Relaxed structures from a DFT study of Sn at the Σ7 (321)[-111] symmetric tilt grain boundary in fcc Au

They can include metastable forms and reference structures, such as a clean host or a free molecule. Learned potentials proposed many of the starting structures, and made any amorphous part.

A slab (Au131Sn), relaxed in r2SCAN with the first 18 atoms held:
132
Lattice="9.5251 -4.4549 0 2.3813 8.9099 0 0 0 36.47" pbc="T T F"
Au 7.639 -0.264 16.785
Au 5.258 4.191 16.785
Au 2.877 8.646 16.785
Au 10.143 -1.607 17.227
Au 7.762 2.848 17.227
Au 5.381 7.303 17.227
Au 2.788 1.154 17.635
Au 9.932 1.154 17.635
Au 7.551 5.609 17.635
Au 8.763 -3.309 18.842
Au 6.381 1.146 18.842
Au 4 5.601 18.842
Au 6.585 -1.618 19.24
Au 4.204 2.837 19.24
Au 11.348 2.837 19.24
Au 4.077 -0.269 19.674
Au 1.695 4.186 19.674
Au 8.839 4.186 19.674
Au 7.929 -1.027 6.508
Au 5.548 3.429 6.511
Au 3.166 7.886 6.51
Au 0.688 1.77 6.864
Au 7.831 1.77 6.868
Au 5.451 6.225 6.866
Au 3.105 0.192 7.263
Au 10.246 0.189 7.269
Au 7.868 4.645 7.263
Au 5.43 -1.442 7.703
Au 3.049 3.012 7.703
Au 10.193 3.012 7.707
Au 7.742 -3.103 8.349
Au 2.98 5.807 8.348
Au 5.361 1.352 8.352
Au 0.562 -0.119 9.108
Au 7.704 -0.12 9.108
Au 5.323 4.336 9.11
Au 10.106 -1.696 9.564
Au 7.724 2.761 9.564
Au 5.344 7.216 9.562
Au 2.974 1.17 10.07
Au 10.117 1.169 10.07
Au 7.737 5.625 10.068
Au 5.317 -0.448 10.627
Au 2.936 4.006 10.626
Au 10.08 4.008 10.626
Au 7.725 -2.056 11.196
Au 5.343 2.398 11.197
Au 2.961 6.853 11.195
Au 0.588 0.822 11.779
Au 7.732 0.823 11.78
Au 5.351 5.279 11.779
Au 2.962 -0.773 12.299
Au 10.106 -0.773 12.301
Au 7.725 3.682 12.302
Au 5.343 -2.351 12.823
Au 2.961 2.105 12.824
Au 10.105 2.105 12.823
Au 5.357 0.516 13.397
Au 2.976 4.97 13.394
Au 10.12 4.971 13.395
Au 7.73 -1.11 13.969
Au 5.351 3.346 13.969
Au 2.969 7.8 13.968
Au 0.576 1.744 14.543
Au 7.719 1.741 14.546
Au 5.339 6.197 14.544
Au 2.963 0.194 14.99
Au 10.109 0.195 14.99
Au 7.728 4.65 14.991
Au 5.343 -1.372 15.585
Au 2.961 3.083 15.584
Au 10.106 3.083 15.583
Au 7.713 -3.044 16.236
Au 5.33 1.413 16.237
Au 2.95 5.866 16.236
Au 1.766 1.405 20.245
Au 6.534 5.864 20.249
Au 8.915 1.411 20.251
Au 8.922 -1.373 20.886
Au 6.543 3.082 20.89
Au 4.162 7.533 20.892
Au 6.545 0.188 21.48
Au 4.164 4.645 21.483
Au 11.308 4.638 21.485
Au 6.545 -2.718 21.922
Au 4.157 1.74 21.922
Au 1.779 6.199 21.918
Au 4.166 -1.113 22.497
Au 1.788 3.338 22.487
Au 8.938 3.347 22.502
Au 1.792 0.505 23.078
Au 8.936 0.512 23.078
Au 6.56 4.966 23.08
Au 8.927 -2.363 23.647
Au 6.546 2.1 23.647
Au 4.163 6.556 23.663
Au 6.54 -0.781 24.168
Au 4.163 3.68 24.174
Au 11.313 3.67 24.206
Au 4.168 0.816 24.678
Au 1.794 5.276 24.661
Au 8.942 5.27 24.692
Au 1.78 2.383 25.268
Au 8.953 2.392 25.284
Au 6.546 6.845 25.275
Au 8.901 -0.455 25.835
Au 6.534 3.997 25.846
Au 1.747 -0.464 25.87
Au 8.955 -3.301 26.422
Au 6.585 1.172 26.392
Au 4.189 5.615 26.427
Au 6.563 -1.69 26.897
Au 4.167 2.755 26.892
Au 11.329 2.732 27.026
Au 4.153 -0.115 27.337
Au 1.773 4.346 27.318
Au 8.932 4.345 27.359
Au 1.842 1.359 28.134
Au 6.595 5.837 28.1
Au 9.017 1.383 28.173
Au 6.7 3.007 28.747
Au 9.05 -1.385 28.758
Au 4.176 7.426 28.84
Au 6.699 0.209 29.18
Au 4.414 4.611 29.224
Au 9.1 -4.142 29.282
Au 6.665 -2.615 29.607
Au 4.31 1.783 29.59
Au 4.336 -0.995 29.936
Au 2.033 3.482 29.941
Sn 1.867 6.288 29.921
Au 9.146 3.532 30

A slab (Au132Sn), relaxed in r2SCAN with the first 18 atoms held:
133
Lattice="9.5251 -4.4549 0 2.3813 8.9099 0 0 0 36.47" pbc="T T F"
Au 7.639 -0.264 16.785
Au 5.258 4.191 16.785
Au 2.877 8.646 16.785
Au 10.143 -1.607 17.227
Au 7.762 2.848 17.227
Au 5.381 7.303 17.227
Au 2.788 1.154 17.635
Au 9.932 1.154 17.635
Au 7.551 5.609 17.635
Au 8.763 -3.309 18.842
Au 6.381 1.146 18.842
Au 4 5.601 18.842
Au 6.585 -1.618 19.24
Au 4.204 2.837 19.24
Au 11.348 2.837 19.24
Au 4.077 -0.269 19.674
Au 1.695 4.186 19.674
Au 8.839 4.186 19.674
Au 7.928 -1.024 6.513
Au 5.547 3.429 6.511
Au 3.167 7.884 6.513
Au 0.687 1.77 6.871
Au 7.831 1.772 6.866
Au 5.45 6.225 6.867
Au 3.105 0.19 7.267
Au 10.247 0.191 7.269
Au 7.866 4.646 7.267
Au 5.429 -1.442 7.708
Au 3.049 3.013 7.707
Au 10.192 3.013 7.708
Au 7.741 -3.102 8.352
Au 5.361 1.353 8.351
Au 2.98 5.806 8.352
Au 0.559 -0.119 9.11
Au 7.704 -0.118 9.11
Au 5.323 4.336 9.111
Au 10.104 -1.694 9.565
Au 7.724 2.761 9.563
Au 5.341 7.215 9.564
Au 2.973 1.17 10.069
Au 10.117 1.171 10.071
Au 7.735 5.626 10.069
Au 5.316 -0.448 10.628
Au 2.935 4.007 10.628
Au 10.079 4.008 10.629
Au 7.723 -2.056 11.198
Au 5.343 2.398 11.197
Au 2.961 6.854 11.198
Au 0.588 0.822 11.78
Au 7.731 0.823 11.779
Au 5.35 5.278 11.782
Au 2.961 -0.773 12.3
Au 10.105 -0.773 12.3
Au 7.724 3.683 12.3
Au 5.341 -2.351 12.825
Au 2.961 2.104 12.823
Au 10.104 2.105 12.825
Au 5.356 0.516 13.396
Au 2.975 4.971 13.395
Au 10.119 4.971 13.397
Au 7.73 -1.109 13.97
Au 5.349 3.346 13.97
Au 2.968 7.801 13.973
Au 0.576 1.743 14.544
Au 7.719 1.743 14.543
Au 5.337 6.197 14.547
Au 2.964 0.195 14.99
Au 10.107 0.194 14.99
Au 7.727 4.65 14.991
Au 5.343 -1.371 15.584
Au 2.96 3.083 15.584
Au 10.104 3.083 15.583
Au 7.712 -3.044 16.237
Au 5.33 1.412 16.235
Au 2.948 5.866 16.238
Au 1.77 1.408 20.248
Au 8.912 1.412 20.246
Au 6.533 5.865 20.25
Au 8.925 -1.371 20.882
Au 6.541 3.082 20.889
Au 4.163 7.536 20.891
Au 6.539 0.188 21.481
Au 4.166 4.64 21.482
Au 11.307 4.643 21.481
Au 6.541 -2.71 21.922
Au 4.158 1.74 21.93
Au 1.784 6.197 21.919
Au 4.164 -1.108 22.502
Au 1.788 3.345 22.499
Au 8.931 3.353 22.493
Au 1.796 0.517 23.08
Au 8.937 0.522 23.058
Au 6.556 4.969 23.085
Au 8.925 -2.351 23.641
Au 6.538 2.105 23.652
Au 4.164 6.551 23.653
Au 6.536 -0.777 24.169
Au 4.16 3.677 24.18
Au 11.312 3.683 24.174
Au 4.169 0.815 24.703
Au 1.792 5.28 24.682
Au 8.931 5.28 24.684
Au 1.776 2.4 25.281
Au 8.92 2.421 25.257
Au 6.545 6.843 25.287
Au 1.762 -0.465 25.844
Au 8.908 -0.416 25.795
Au 6.511 4.008 25.866
Au 8.934 -3.302 26.406
Au 6.547 1.168 26.404
Au 4.19 5.619 26.418
Au 6.527 -1.695 26.918
Au 4.165 2.74 26.916
Au 11.314 2.763 26.915
Au 4.143 -0.141 27.383
Au 1.799 4.343 27.373
Au 8.909 4.386 27.372
Au 1.802 1.34 28.083
Au 8.935 1.483 28.064
Au 6.596 5.801 28.207
Au 8.957 -1.308 28.515
Au 6.622 3.055 28.809
Au 4.299 7.399 28.795
Au 6.691 0.27 29.226
Au 4.236 4.592 29.208
Au 11.558 4.53 29.273
Au 4.251 1.783 29.628
Au 1.865 6.153 29.605
Au 6.698 -2.597 29.752
Au 4.39 -0.988 30.005
Au 9.139 3.496 29.971
Au 1.89 3.354 30.06
Sn 9.166 -2.34 31.072
